Relaxed structures: amorphous SiO2/HfO2 with an oxide layer of 50% Be and 50% Sr

Each slab has the added oxide between SiO2 below and HfO2 above. Learned potentials melted, quenched and relaxed it. DFT then relaxed only its middle, for up to 12 steps.

A slab (Be4Hf24O104Si24Sr4), relaxed in r2SCAN:
160
Lattice="10.5 0 0 0 10.5 0 0 0 28" pbc="T T F"
O 7.549 8.555 5.209
O 10.416 8.448 5.346
O 9.002 6.321 5.39
O 5.518 10.246 5.553
O 6.22 2.295 5.74
Si 8.935 7.883 5.75
O 3.552 1.296 5.85
O 8.865 1.651 5.934
O 2.024 6.709 6.003
O 2.268 9.375 5.962
O 0.997 1.225 6.079
O 0.493 4.634 6.149
Si 5.123 1.172 6.231
O 8.237 4.099 6.2
Si 1.264 8.144 6.249
Si 6.49 9.203 6.288
Si 9.44 5.14 6.418
Si 2.34 0.419 6.484
Si 7.66 2.62 6.452
Si 10.136 1.412 6.904
Si 1.809 5.321 6.869
O 5.609 8.139 7.143
O 3.163 4.462 7.171
O 7.305 10.165 7.336
O 8.773 8.165 7.358
O 9.89 0.076 7.782
O 0.75 8.021 7.798
O 5.156 1.197 7.868
O 10.246 2.674 7.932
O 9.471 5.821 7.896
O 2.434 0.303 8.094
O 7.465 2.416 8.057
Si 8.641 9.618 8.06
O 1.423 5.681 8.422
O 5.323 3.706 8.569
Si 4.047 4.688 8.563
O 4.529 6.225 8.575
Si 0.167 6.698 8.595
Si 5.025 7.752 8.619
Si 6.013 2.256 8.765
O 3.753 8.69 9.036
Si 2.979 10.037 9.386
Si 10.263 2.75 9.568
O 6.247 7.821 9.687
O 8.385 9.355 9.654
O 0.561 4.072 9.994
O 3.308 4.455 9.982
O 0.65 1.511 10.091
O 3.902 0.549 10.204
O 10.336 6.694 10.199
O 6.081 1.931 10.324
O 8.871 2.838 10.378
O 1.747 9.69 10.405
Si 7.161 8.791 10.609
Si 5.255 0.756 11.041
Si 0.27 5.281 10.995
O 6.174 9.978 11.025
Si 1.015 0.443 11.209
Si 3.171 4.923 11.553
O 1.663 5.743 11.694
Si 8.761 3.301 11.983
O 7.598 8.172 12.04
O 10.329 10.246 12.009
O 9.73 4.707 12.092
O 4.278 5.917 12.097
O 2.059 1.008 12.328
O 4.77 1.102 12.536
O 7.318 3.53 12.491
O 3.042 3.641 12.493
Sr 1.188 8.17 12.482
Be 9.306 0.645 12.777
O 9.647 2.171 12.789
Si 3.372 0.423 13.144
O 3.398 9.333 13.165
O 8.175 10.417 13.418
Sr 5.275 3.526 13.523
Si 8.031 8.829 13.543
Sr 1.208 3.142 13.815
Sr 5.004 7.257 13.879
O 9.413 8.04 13.881
O 3.294 1.165 14.584
O 6.904 8.498 14.68
O 1.282 8.005 14.916
O 1.397 5.239 15.036
O 5.854 5.245 15.029
Be 10.22 7.689 15.079
Be 1.804 6.639 15.344
Be 3.76 0.272 15.714
O 5.086 0.059 16.5
O 4.863 7.453 16.497
O 7.811 3.164 16.581
O 10.137 7.25 16.558
O 2.604 10.27 16.637
O 0.1 3.1 16.673
O 2.575 3.089 16.67
O 5.287 3.068 16.687
Hf 6.579 4.851 16.749
O 7.695 10.329 16.716
O 2.296 6.734 16.824
O 7.516 6.713 16.793
Hf 6.622 8.5 16.783
O 0.085 10.328 16.773
Hf 1.43 4.748 17.016
Hf 6.66 1.528 17.102
Hf 1.302 8.608 17.084
Hf 1.356 1.467 17.203
Hf 4.004 3.228 18.211
Hf 9.188 3.284 18.188
Hf 3.963 6.822 18.162
Hf 9.047 6.762 18.216
Hf 9.139 10.244 18.235
Hf 4.019 10.211 18.306
O 2.901 4.947 18.405
O 8.104 4.945 18.412
O 8.05 8.534 18.409
O 8.1 1.548 18.543
O 0.109 5.074 18.547
O 5.36 5.126 18.462
O 2.808 8.555 18.499
O 2.858 1.462 18.559
O 0.122 1.546 18.738
O 5.408 1.471 18.718
O 0.097 8.555 18.71
O 5.402 8.641 18.656
O 4.235 3.301 20.349
O 9.487 3.304 20.339
O 4.236 6.798 20.348
O 9.488 6.796 20.339
O 4.24 10.297 20.347
O 9.491 10.296 20.339
O 1.515 3.292 20.541
O 6.762 3.297 20.544
O 1.515 6.792 20.543
O 6.764 6.795 20.544
O 1.517 10.293 20.538
O 6.765 10.295 20.54
Hf 0.405 1.542 20.823
Hf 5.652 1.545 20.832
Hf 0.401 5.043 20.826
Hf 5.65 5.046 20.834
Hf 0.404 8.541 20.823
Hf 5.653 8.546 20.832
Hf 2.986 3.291 21.933
Hf 8.24 3.296 21.926
Hf 2.987 6.792 21.933
Hf 8.241 6.794 21.927
Hf 2.987 10.292 21.93
Hf 8.241 10.294 21.924
O 4.283 1.545 22.304
O 9.535 1.548 22.293
O 4.28 5.046 22.307
O 9.533 5.048 22.3
O 4.282 8.544 22.304
O 9.535 8.544 22.295
O 1.84 1.54 22.354
O 7.095 1.545 22.354
O 1.839 5.04 22.356
O 7.093 5.045 22.357
O 1.84 8.544 22.354
O 7.094 8.547 22.355

A slab (Be4Hf24O104Si24Sr4), relaxed in r2SCAN:
160
Lattice="10.5 0 0 0 10.5 0 0 0 28" pbc="T T F"
O 5.884 4.93 5.048
O 6.747 2.186 5.134
O 7.482 9.965 5.2
O 4.007 6.961 5.333
O 6.456 7.503 5.346
O 4.28 2.982 5.497
O 2.08 8.963 5.541
O 2.395 1.121 5.616
Si 5.82 3.424 5.704
O 1.711 3.65 5.7
O 1.597 6.34 5.67
Si 5.43 6.338 5.776
Si 7.099 0.85 6.001
Si 2.645 7.499 6.022
Si 7.484 8.54 6.012
Si 2.865 2.581 6.137
O 9.919 5.189 6.12
O 8.898 7.745 6.059
Si 1.023 4.974 6.311
Si 1.762 10.338 6.371
O 0.201 0.15 6.7
O 5.765 0.5 6.9
Si 9.241 6.435 6.949
O 8.332 1.097 7.021
O 6.34 3.605 7.245
O 5.428 6.012 7.391
O 7.943 5.783 7.64
O 2.886 7.628 7.627
O 7.07 8.876 7.56
O 3.097 2.569 7.736
Si 9.657 0.679 7.831
O 2.472 10.2 7.815
O 1.308 4.886 7.913
Si 6.574 5.019 8.028
O 10.321 6.966 8.07
Si 6.027 9.979 8.151
Si 3.154 8.936 8.549
O 10.076 2.051 8.625
O 4.735 9.194 8.679
O 9.555 9.954 8.902
Si 0.534 5.831 8.952
O 6.657 0.363 9.341
Si 3.054 2.665 9.336
O 6.689 4.537 9.545
O 9.811 4.983 9.614
O 4.023 3.847 9.772
O 1.603 3.145 9.883
O 3.362 1.256 10.113
Si 0.316 2.209 10.082
O 1.381 6.561 10.099
O 2.603 9.197 10.094
O 4.569 6.41 10.336
O 7.971 8.229 10.282
Si 9.139 9.267 10.339
O 0.846 0.768 10.611
Si 2.366 0.155 10.853
Si 7.033 0.652 10.878
Si 4.237 4.994 10.901
Si 6.767 3.881 11.012
O 7.088 2.286 11.125
O 8.6 0.157 11.185
Si 9.524 4.662 11.153
O 10.395 8.519 11.175
O 9.994 3.063 11.266
Sr 5.996 7.878 11.405
Si 0.711 7.148 11.464
O 8.02 4.666 11.686
O 5.446 4.29 11.813
O 6.074 10.428 11.907
O 2.999 5.069 12
O 10.347 5.793 12.014
O 2.603 0.029 12.446
O 1.841 7.337 12.6
Si 3.069 6.351 13.046
O 4.484 7.041 13.227
Sr 8.958 1.607 13.42
O 0.724 1.806 13.479
Sr 1.074 4.008 13.623
Sr 4.766 10.399 13.813
Hf 1.628 0.383 14.347
O 9.256 3.954 14.295
O 2.683 5.552 14.423
O 6.21 8.484 14.521
Be 5.351 7.037 14.568
O 6.729 6 14.683
O 2.785 9.161 14.712
O 10.126 10.283 14.82
O 3.264 1.648 14.937
Be 7.328 7.392 15.021
O 8.901 7.346 15.188
Hf 8.419 5.104 15.533
O 4.371 7.065 15.913
Be 6.17 8.953 16.042
Hf 9.251 9.115 16.16
Hf 3.27 5.497 16.298
O 7.219 10.205 16.348
O 1.897 3.726 16.528
O 7.294 3.746 16.5
Hf 2.941 8.744 16.54
O 2.095 0.362 16.68
O 6.878 7.649 16.659
O 0.63 8.867 16.849
Hf 3.207 2.16 16.875
O 2.062 6.913 16.873
O 4.822 9.543 16.916
O 4.446 4.12 17.191
O 9.896 5.073 17.167
O 4.981 1.752 17.777
O 9.335 10.406 17.858
Hf 6.167 0.129 18.034
Hf 6.196 3.549 18.046
O 9.265 7.609 18.011
Hf 0.607 3.847 18.12
Hf 0.788 0.228 18.25
Be 8.827 1.334 18.178
O 10.089 2.132 18.156
Hf 0.685 7.239 18.292
Hf 7.412 7.192 18.398
O 7.403 1.795 18.654
O 2.058 1.96 18.679
O 7.075 5.268 18.793
O 1.676 5.446 18.841
O 1.91 8.932 18.819
O 7.035 9.05 18.915
O 0.668 0.19 20.431
O 5.92 0.188 20.433
O 0.665 3.678 20.441
O 5.915 3.677 20.435
O 0.667 7.176 20.431
O 5.918 7.178 20.429
O 3.193 0.181 20.622
O 8.443 0.184 20.629
O 3.189 3.677 20.635
O 8.441 3.681 20.638
O 3.189 7.174 20.619
O 8.44 7.182 20.626
Hf 2.073 1.928 20.921
Hf 7.325 1.932 20.923
Hf 2.073 5.425 20.92
Hf 7.325 5.43 20.918
Hf 2.077 8.928 20.908
Hf 7.328 8.932 20.916
Hf 4.659 0.177 22.012
Hf 9.912 0.182 22.016
Hf 4.66 3.675 22.018
Hf 9.909 3.68 22.024
Hf 4.658 7.175 22.008
Hf 9.909 7.181 22.013
O 0.701 1.927 22.395
O 3.51 1.923 22.447
O 5.949 1.929 22.392
O 0.699 5.432 22.392
O 3.51 5.431 22.444
O 5.949 5.429 22.384
O 8.759 5.436 22.446
O 0.701 8.932 22.375
O 3.51 8.925 22.433
O 5.949 8.929 22.38
O 8.762 8.931 22.444
O 8.761 1.93 22.452

A slab (Be4Hf24O104Si24Sr4), relaxed in r2SCAN:
160
Lattice="10.5 0 0 0 10.5 0 0 0 28" pbc="T T F"
O 0.84 8.941 5.018
O 9.098 7.178 5.261
O 5.346 7.885 5.337
O 3.725 9.862 5.281
O 8.989 4.465 5.523
O 6.382 10.398 5.472
O 1.665 0.791 5.585
O 8.192 1.866 5.678
O 2.261 3.598 5.749
O 4.191 5.452 5.714
O 6.791 5.821 5.738
Si 2.143 9.735 5.722
Si 9.937 8.491 5.797
Si 5.168 9.394 5.905
O 8.937 9.77 5.887
Si 8.383 5.905 6.007
Si 5.375 6.476 6.136
Si 7.77 0.373 6.186
Si 1.586 2.216 6.347
Si 9.028 3.075 6.375
Si 2.922 4.879 6.541
O 0.037 2.566 6.553
O 1.899 6.135 6.78
O 2.336 8.826 7.083
O 10.449 7.977 7.252
O 5.347 9.317 7.534
O 8.534 5.994 7.632
Si 1.474 7.513 7.56
O 2.355 1.893 7.734
O 5.153 6.781 7.733
O 7.542 0.557 7.781
O 8.458 3.424 7.873
O 3.437 4.273 7.972
Si 5.214 8.133 8.648
Si 8.52 4.809 8.743
Si 2.932 2.97 8.787
O 10.009 0.375 8.918
Si 8.402 0.217 9.086
O 1.687 7.343 9.139
O 8.255 9.133 9.386
O 4.33 2.447 9.471
O 3.973 8.475 9.618
O 9.843 4.912 9.713
O 1.866 9.987 9.659
O 7.287 4.989 9.78
O 6.24 7.794 9.809
O 1.914 3.215 10.029
Si 2.436 8.514 9.979
Si 0.41 10.442 10.198
O 7.908 1.058 10.353
Si 7.474 8.447 10.598
O 10.373 9.095 10.98
Si 4.444 2.136 11.058
O 0.455 1.217 11.182
Si 10.127 5.003 11.323
Si 7.404 5.628 11.275
O 8.088 7.135 11.3
O 5.583 1.09 11.446
O 3.008 1.367 11.355
Si 1.506 2.471 11.487
O 2.216 8.14 11.557
O 0.255 6.442 11.741
O 7.021 9.494 11.744
Si 7.124 0.677 11.751
O 0.443 3.745 11.91
O 4.46 3.409 12.034
O 6.029 5.657 12.043
Si 0.598 8.02 12.007
O 8.641 4.865 12.083
Be 4.806 4.817 12.488
Be 2.689 0.88 12.807
O 7.831 1.257 13.008
Sr 4.45 7.929 13.059
O 1.804 2.133 13.153
O 0.358 8.518 13.465
O 3.457 10.277 13.487
O 4.043 5.507 13.623
Sr 9.741 2.249 13.87
Be 5.158 5.662 14.685
Be 10.294 9.147 14.742
Sr 3.588 3.105 14.762
Sr 8.346 6.104 14.757
O 5.922 7.048 14.8
Si 3.804 10.389 15.081
O 10.407 0.159 15.169
O 5.174 0.767 15.281
O 5.745 4.362 15.252
O 9.943 4.349 15.407
O 4.157 8.893 15.613
O 9.809 7.983 15.702
O 2.645 0.767 15.757
Hf 5.492 7.743 16.675
Hf 0.817 0.733 16.828
O 1.863 2.857 16.833
O 4.304 5.975 16.813
O 7.098 2.657 17.039
O 6.997 6.143 17.005
O 6.71 9.493 17.048
Hf 5.871 0.997 17.132
O 4.536 2.647 17.127
Hf 0.386 4.213 17.085
O 1.783 9.369 17.09
Hf 5.651 4.377 17.248
O 1.348 6.102 17.152
Hf 0.38 7.972 17.356
O 9.967 2.224 17.523
O 9.892 9.95 17.825
O 4.182 7.923 18.338
O 4.439 0.473 18.423
O 9.362 4.582 18.37
Hf 3.028 2.687 18.536
Hf 2.987 6.1 18.475
Hf 8.352 2.719 18.557
O 9.359 7.598 18.576
Hf 8.126 9.421 18.55
Hf 8.058 6.109 18.678
Hf 3.041 9.548 18.651
O 4.179 4.442 18.789
O 7.319 0.841 18.932
O 1.831 0.896 18.933
O 1.688 4.269 19.037
O 6.919 4.314 19.049
O 1.722 7.808 19.125
O 6.892 7.806 19.112
O 2.887 2.568 20.713
O 8.135 2.579 20.705
O 2.889 6.074 20.712
O 8.139 6.065 20.705
O 2.885 9.57 20.713
O 8.133 9.567 20.704
O 0.361 2.572 20.899
O 5.609 2.572 20.9
O 0.364 6.073 20.904
O 5.612 6.071 20.897
O 0.359 9.572 20.899
O 5.607 9.572 20.9
Hf 1.478 0.822 21.195
Hf 6.725 0.822 21.188
Hf 1.481 4.322 21.195
Hf 6.732 4.322 21.19
Hf 1.48 7.823 21.197
Hf 6.727 7.822 21.187
Hf 4.146 2.57 22.295
Hf 9.393 2.571 22.289
Hf 4.149 6.07 22.293
Hf 9.393 6.069 22.291
Hf 4.143 9.57 22.296
Hf 9.392 9.57 22.288
O 0.042 0.821 22.717
O 2.852 0.82 22.667
O 5.295 0.821 22.72
O 8.102 0.823 22.653
O 0.046 4.32 22.719
O 2.857 4.323 22.665
O 5.299 4.321 22.718
O 8.104 4.324 22.666
O 0.043 7.823 22.72
O 2.855 7.823 22.669
O 5.297 7.82 22.716
O 8.103 7.819 22.657

A slab (Be4Hf24O104Si24Sr4), relaxed in r2SCAN:
160
Lattice="10.5 0 0 0 10.5 0 0 0 28" pbc="T T F"
O 9.739 0.756 5.057
O 1.187 9.284 5.186
O 9.006 8.667 5.384
O 8.738 3.546 5.484
O 8.251 6.157 5.468
Si 10.173 9.781 5.643
O 2.245 6.961 5.843
O 3.973 8.956 5.786
O 6.047 0.08 5.902
Si 9.345 2.083 5.967
O 5.645 2.652 5.993
O 3.972 4.904 5.992
O 6.487 8.022 6.055
Si 2.411 8.58 6.058
Si 8.047 7.609 6.182
Si 8.325 4.835 6.405
O 3.032 2.526 6.511
Si 5.438 9.182 6.461
O 0.265 2.458 6.633
Si 4.377 3.445 6.625
Si 6.451 1.424 6.705
O 8.058 1.578 6.828
Si 2.793 5.747 6.772
O 1.712 4.614 7.243
Si 1.647 2.975 7.266
O 6.914 4.845 7.252
O 10.213 9.863 7.264
O 9.506 5.06 7.518
O 2.159 9.079 7.594
O 8.411 7.379 7.79
O 3.34 6.514 8.084
O 5.422 9.258 8.104
O 5.941 1.275 8.238
O 4.755 3.789 8.185
O 0.404 7.352 8.187
Si 0.667 8.96 8.208
Si 9.608 6.411 8.416
Si 6.05 4.673 8.633
O 1.731 2.239 8.695
Si 5.749 10.441 9.185
O 5.423 5.949 9.416
Si 3.798 6.087 9.569
O 6.876 3.851 9.745
O 0.635 9.486 9.697
O 9.333 6.035 9.934
Si 2.025 3.369 10.001
O 3.068 4.684 9.997
O 7.126 10.162 9.995
Be 3.949 8.823 10.072
O 4.477 10.191 10.165
O 0.663 4.181 10.3
O 3.535 7.436 10.485
Si 9.906 4.92 10.979
O 9.427 0.227 11.235
O 2.48 2.402 11.177
Si 0.243 9.809 11.22
Si 7.311 3.423 11.265
O 8.902 3.748 11.316
Si 7.783 0.281 11.36
O 7.259 1.806 11.426
O 1.622 10.436 11.827
O 0.043 8.391 11.989
O 10.175 5.814 12.293
Si 2.251 1.361 12.392
O 6.585 4.06 12.51
O 7.357 10.084 12.721
O 3.736 1.16 13.049
Si 9.836 7.258 12.994
Sr 2.462 7.837 13.096
O 8.297 7.624 13.274
O 1.137 1.91 13.411
Be 8.126 9.181 13.693
Sr 6.606 5.78 14.068
O 4.531 6.976 14.298
O 0.25 7.248 14.275
O 2.94 9.656 14.441
Si 3.863 0.447 14.536
Sr 7.066 1.963 14.587
O 8.818 9.817 14.879
O 5.347 0.087 15.144
Hf 0.652 2.547 15.222
O 9.433 3.516 15.187
O 5.268 3.713 15.324
O 2.237 3.852 15.366
O 3.26 1.521 15.619
Be 3.743 3.122 15.611
Be 0.668 7.096 15.747
Si 3.814 7.088 15.698
O 2.242 7.288 15.651
O 0.189 0.877 16.449
O 7.386 5.67 16.698
O 4.316 8.321 16.72
Sr 2.083 9.728 16.674
O 7.428 0.559 16.839
O 0.371 5.813 16.755
O 4.009 5.849 16.768
O 0.112 8.334 16.786
Hf 9.141 9.832 16.792
O 7.432 8.467 16.923
O 7.401 3.16 16.982
Hf 5.872 9.743 17.014
Hf 9.1 4.446 17.112
O 0.465 3.325 17.221
Hf 5.729 4.411 17.227
O 3.835 3.392 17.265
Hf 2.097 4.587 17.329
O 5.372 0.732 18.277
Hf 7.442 7.108 18.448
O 2.156 0.826 18.471
Hf 0.371 1.785 18.534
Hf 7.436 1.83 18.49
Hf 0.331 7.202 18.497
O 9.198 0.671 18.593
Hf 3.785 1.93 18.617
O 9.141 5.94 18.597
Hf 3.933 7.22 18.577
O 2.191 6.049 18.677
O 5.671 6.004 18.654
O 9.076 3.229 18.893
O 2.21 8.492 18.911
O 9.156 8.466 18.949
O 5.658 8.582 18.91
O 5.731 3.213 18.967
O 2.12 3.325 19.041
O 0.388 2.114 20.614
O 3.912 2.115 20.617
O 7.4 2.112 20.62
O 0.402 7.365 20.613
O 3.922 7.366 20.61
O 7.412 7.363 20.615
O 0.405 4.64 20.812
O 3.91 4.641 20.813
O 7.406 4.643 20.818
O 0.403 9.892 20.805
O 3.908 9.894 20.803
O 7.406 9.894 20.812
Hf 2.155 3.534 21.097
Hf 5.658 3.528 21.106
Hf 9.152 3.528 21.103
Hf 2.156 8.783 21.09
Hf 5.659 8.779 21.094
Hf 9.154 8.778 21.096
Hf 0.399 0.866 22.197
Hf 3.904 0.864 22.198
Hf 7.402 0.865 22.205
Hf 0.408 6.117 22.198
Hf 3.913 6.119 22.198
Hf 7.411 6.119 22.205
O 2.147 2.164 22.564
O 5.652 2.162 22.583
O 9.146 2.162 22.581
O 2.159 4.977 22.621
O 5.657 4.973 22.629
O 9.161 4.972 22.627
O 2.163 7.417 22.561
O 5.663 7.415 22.573
O 9.159 7.415 22.575
O 2.153 10.224 22.615
O 5.65 10.219 22.621
O 9.155 10.219 22.623

A slab (Be4Hf24O104Si24Sr4), relaxed in r2SCAN:
160
Lattice="10.5 0 0 0 10.5 0 0 0 28" pbc="T T F"
O 0.157 7.94 5.25
O 8.508 2.124 5.282
O 2.84 7.321 5.332
O 8 7.351 5.293
O 0.565 1.267 5.437
O 2.162 9.77 5.446
O 5.884 2.443 5.522
O 5.411 6.386 5.497
O 9.048 9.944 5.648
O 3.276 1.653 5.653
O 7.429 4.682 5.65
Si 1.643 8.293 5.829
Si 9.534 1 5.915
Si 9.2 8.319 5.899
Si 7.337 3.072 5.956
Si 6.974 6.236 5.969
Si 1.981 0.748 6.062
Si 3.934 6.487 6.191
O 3.195 5.057 6.416
Si 4.66 1.943 6.471
O 4.979 0.571 7.287
O 1.437 8.235 7.426
O 9.583 1.3 7.518
O 9.196 7.953 7.502
O 7.467 2.858 7.564
O 4.41 3.12 7.561
O 7.012 6.582 7.57
O 4.149 7.168 7.633
O 1.915 0.639 7.707
Si 3.121 4.091 7.704
O 1.792 3.168 7.836
O 7.395 0.229 8.134
Si 8.22 1.629 8.322
Si 5.835 0.018 8.54
Si 8.152 7.243 8.53
O 5.45 9.015 8.647
Si 1.863 1.843 8.799
Si 4.372 7.899 9.039
Si 1.448 8.27 9.029
O 3.309 4.888 9.12
O 9.12 5.977 9.098
O 2.975 8.547 9.511
O 1.029 6.825 9.58
O 3.071 1.567 9.826
O 0.545 1.852 9.759
O 7.601 8.085 9.779
O 0.415 9.283 9.774
O 5.621 0.831 9.909
O 8.245 2.102 9.856
Si 10.423 5.752 10.079
O 1.031 4.494 10.294
O 5.146 7.228 10.303
Si 2.633 4.821 10.61
Si 6.505 7.84 10.987
Si 0.166 1.787 11.319
Si 7.903 2.682 11.345
Si 3.155 1.939 11.393
O 3.321 3.533 11.447
Si 0.157 9.362 11.39
Si 5.792 0.476 11.454
O 9.849 5.82 11.549
O 7.035 3.957 11.588
O 10.007 0.357 11.676
O 2.947 5.968 11.66
O 6.188 9.39 11.678
O 9.491 2.759 11.918
O 9.431 8.529 12.043
O 4.333 1.004 12.091
O 7.076 1.325 12.063
O 1.646 1.79 12.131
O 7.077 6.813 12.055
O 1.561 9.332 12.146
Be 6.698 5.245 12.573
Be 3.695 5.673 12.986
Hf 9.268 6.738 13.145
Be 1.932 8.23 13.122
O 5.159 5.169 13.353
Sr 8.436 10.182 13.556
O 7.88 5.175 13.709
O 0.706 7.468 13.695
O 3.293 8.321 13.865
Sr 1.652 3.481 14.164
O 2.714 5.724 14.28
O 10.446 5.287 14.447
Be 1.214 6.242 14.406
O 8.148 7.926 14.469
O 3.876 2.61 14.632
Sr 3.11 0.163 14.781
O 9.969 2.456 14.993
Hf 5.216 3.916 15.035
Hf 8.845 4.209 15.112
O 7.063 2.927 15.258
Hf 3.776 7.311 15.491
Si 7.897 7.535 16.032
O 4.719 5.561 16.245
O 4.163 9.161 16.299
O 8.384 5.987 16.39
O 2.03 7.396 16.392
O 6.362 7.893 16.457
O 1.432 3.622 16.592
O 1.439 0.748 16.738
O 8.913 8.562 16.775
Hf 0.06 2.117 16.915
O 5.372 3.301 17.077
O 8.85 3.593 17.091
Hf 7.062 2.2 17.273
O 8.852 0.936 17.532
O 5.953 0.511 17.561
Hf 5.465 9.115 17.865
Hf 5.002 4.859 18.283
Hf 1.787 7.455 18.31
Hf 1.742 4.364 18.38
Hf 8.533 5.068 18.43
O 0.362 5.903 18.428
Hf 8.968 9.62 18.391
O 6.766 5.832 18.524
O 3.185 5.91 18.451
Sr 2.889 0.766 18.632
O 3.579 8.65 18.832
O 0.305 2.99 18.88
O 3.508 3.332 18.912
O 7.232 3.326 18.926
O 0.222 8.711 18.89
O 7.226 8.78 18.903
O 1.87 4.635 20.543
O 5.368 4.641 20.541
O 8.869 4.635 20.538
O 1.871 9.883 20.542
O 5.369 9.89 20.539
O 8.866 9.886 20.539
O 1.868 2.106 20.735
O 5.368 2.113 20.733
O 8.869 2.109 20.735
O 1.868 7.356 20.736
O 5.368 7.363 20.739
O 8.869 7.358 20.73
Hf 0.12 3.223 21.024
Hf 3.618 3.226 21.024
Hf 7.119 3.227 21.022
Hf 0.119 8.472 21.021
Hf 3.617 8.475 21.026
Hf 7.119 8.477 21.022
Hf 1.868 0.636 22.126
Hf 5.368 0.64 22.123
Hf 8.867 0.637 22.124
Hf 1.868 5.886 22.128
Hf 5.368 5.889 22.127
Hf 8.868 5.888 22.122
O 7.117 1.787 22.548
O 0.118 4.593 22.496
O 3.619 4.594 22.499
O 7.119 4.595 22.495
O 7.121 7.037 22.549
O 0.117 9.842 22.493
O 3.619 9.844 22.499
O 7.119 9.845 22.497
O 0.118 1.784 22.554
O 3.617 1.786 22.55
O 0.115 7.035 22.55
O 3.616 7.035 22.554

A slab (Be4Hf24O104Si24Sr4), relaxed in r2SCAN:
160
Lattice="10.5 0 0 0 10.5 0 0 0 29" pbc="T T F"
O 2.934 7.616 5.369
O 2.021 5.082 5.523
O 2.283 10.496 5.737
O 10.009 3.853 5.888
O 4.697 5.555 5.927
O 1.854 2.555 6.143
O 7.084 4.106 6.144
Si 3.159 6.142 6.053
Si 1.091 3.98 6.321
Si 2.674 8.983 6.251
O 6.705 0.15 6.502
Si 2.622 1.268 6.721
O 4.266 1.364 6.709
Si 8.585 3.684 6.734
O 9.384 10.019 6.698
Si 6.032 5.204 6.817
O 4.204 9.258 6.828
Si 5.177 0.056 7.108
O 8.49 2.088 7.078
O 6.965 6.523 7.071
O 1.292 8.655 7.083
Si 8.154 0.487 7.229
O 9.471 7.399 7.301
Si 10.236 8.835 7.494
O 2.877 6.383 7.64
O 1.141 4.42 7.887
O 8.774 4.814 7.915
Si 8.352 6.4 7.933
O 2.164 1.002 8.281
O 5.543 4.683 8.291
Si 2.068 5.465 8.704
O 5.476 10.496 8.671
O 8.065 0.122 8.807
O 10.206 9.215 9.074
O 1.019 6.371 9.508
O 8.078 6.814 9.462
O 3.197 4.776 9.612
Si 4.824 4.803 9.719
Si 2.304 1.228 9.879
O 3.635 9.066 10.015
Si 9.099 10.086 9.952
Si 4.731 10.305 10.082
O 3.87 1.179 10.286
O 1.697 2.67 10.292
O 5.234 6.228 10.382
O 1.614 10.478 10.673
O 5.192 3.634 10.771
O 9.612 0.819 10.867
Si 8.372 7.354 10.946
O 8.402 8.978 10.947
Si 0.805 6.56 11.086
Si 2.488 9.207 11.194
O 5.611 10.027 11.424
O 9.78 6.798 11.492
O 1.692 7.832 11.524
Si 1.614 3.541 11.665
O 1.253 5.159 11.776
Si 5.676 6.458 11.918
O 7.269 6.742 11.966
O 0.266 2.918 12.337
Si 4.691 3.615 12.344
Si 9.988 1.424 12.37
O 3.044 3.566 12.399
O 4.952 7.718 12.574
O 3.278 9.526 12.553
O 5.146 5.185 12.811
Si 4.885 9.358 12.762
O 8.544 1.699 13.065
O 0.396 0.492 13.263
O 5.27 2.557 13.322
O 7.811 3.984 14.217
O 5.481 9.767 14.176
O 3.056 0.892 14.28
Sr 3.282 6.623 14.326
Be 1.53 0.958 14.48
Si 7.988 2.385 14.488
Sr 10.489 4.462 14.521
O 8.807 6.737 14.838
Sr 8.922 9.809 14.77
Hf 4.758 1.341 14.985
O 6.879 1.437 15.084
O 1.065 6.993 15.141
O 1.335 2.535 15.238
Hf 7.236 5.692 15.184
O 5.645 6.885 15.282
O 9.261 2.238 15.507
O 0.826 0.038 15.677
Be 10.073 6.998 15.782
O 3.409 8.52 15.779
O 2.409 4.878 15.971
Be 2.469 3.288 16.113
O 4 2.707 16.294
Hf 5.403 8.736 16.339
Be 1.389 6.007 16.458
O 10.052 8.387 16.544
Hf 1.669 8.901 16.604
O 7.415 9.165 16.625
O 4.791 0.206 16.794
Hf 0.206 1.74 16.794
O 10.287 5.649 16.77
O 7.354 4.942 16.946
O 1.968 6.984 17.611
O 1.934 2.697 17.704
Sr 4.174 5.2 17.76
O 5.333 7.565 17.977
O 2.176 10.318 18.021
O 9.893 0.222 18.067
Hf 3.806 1.51 18.113
O 9.983 3.222 18.09
Hf 8.835 8.922 18.052
Hf 8.954 4.987 18.215
O 8.238 6.982 18.556
O 4.999 3.165 18.915
O 0.2 8.519 19.295
Hf 1.069 3.385 19.508
Hf 1.471 6.899 19.54
O 4.791 0.659 19.63
Hf 6.461 7.278 19.575
O 7.338 9.198 19.585
O 2.56 4.976 19.657
Hf 0.889 10.472 19.661
O 2.432 1.661 19.837
O 10.43 5.214 19.807
O 7.856 4.433 19.914
O 3.106 8.072 19.951
O 10.404 1.669 20.254
Hf 6.085 3.609 20.5
O 5.339 5.653 20.559
Hf 6.15 10.386 20.793
O 7.061 1.824 20.938
O 7.716 6.825 21.192
O 5.652 8.276 21.376
O 2.125 10.084 21.374
O 1.76 3.44 21.5
O 1.979 6.7 21.514
O 10.136 10.059 21.498
Hf 3.337 1.448 21.636
Hf 8.942 1.305 21.789
O 4.385 3.266 21.789
Hf 3.279 5.061 21.814
Hf 8.975 5.128 21.754
O 10.022 6.918 21.752
Hf 3.567 8.484 21.823
O 9.631 3.224 21.993
O 4.563 10.408 22.061
Hf 8.638 8.427 22.159
O 7.635 10.221 22.157
O 7.066 4.64 22.534
Hf 6.193 6.504 22.613
O 4.197 6.651 22.874
Hf 0.943 10.157 23.087
Hf 0.767 3.272 23.194
Hf 0.882 6.81 23.213
O 2.156 1.489 23.299
O 10.151 1.307 23.481
O 2.148 4.915 23.522
O 10.172 5.098 23.534
O 2.236 8.536 23.453
O 7.468 7.631 23.564
O 10.209 8.568 23.638
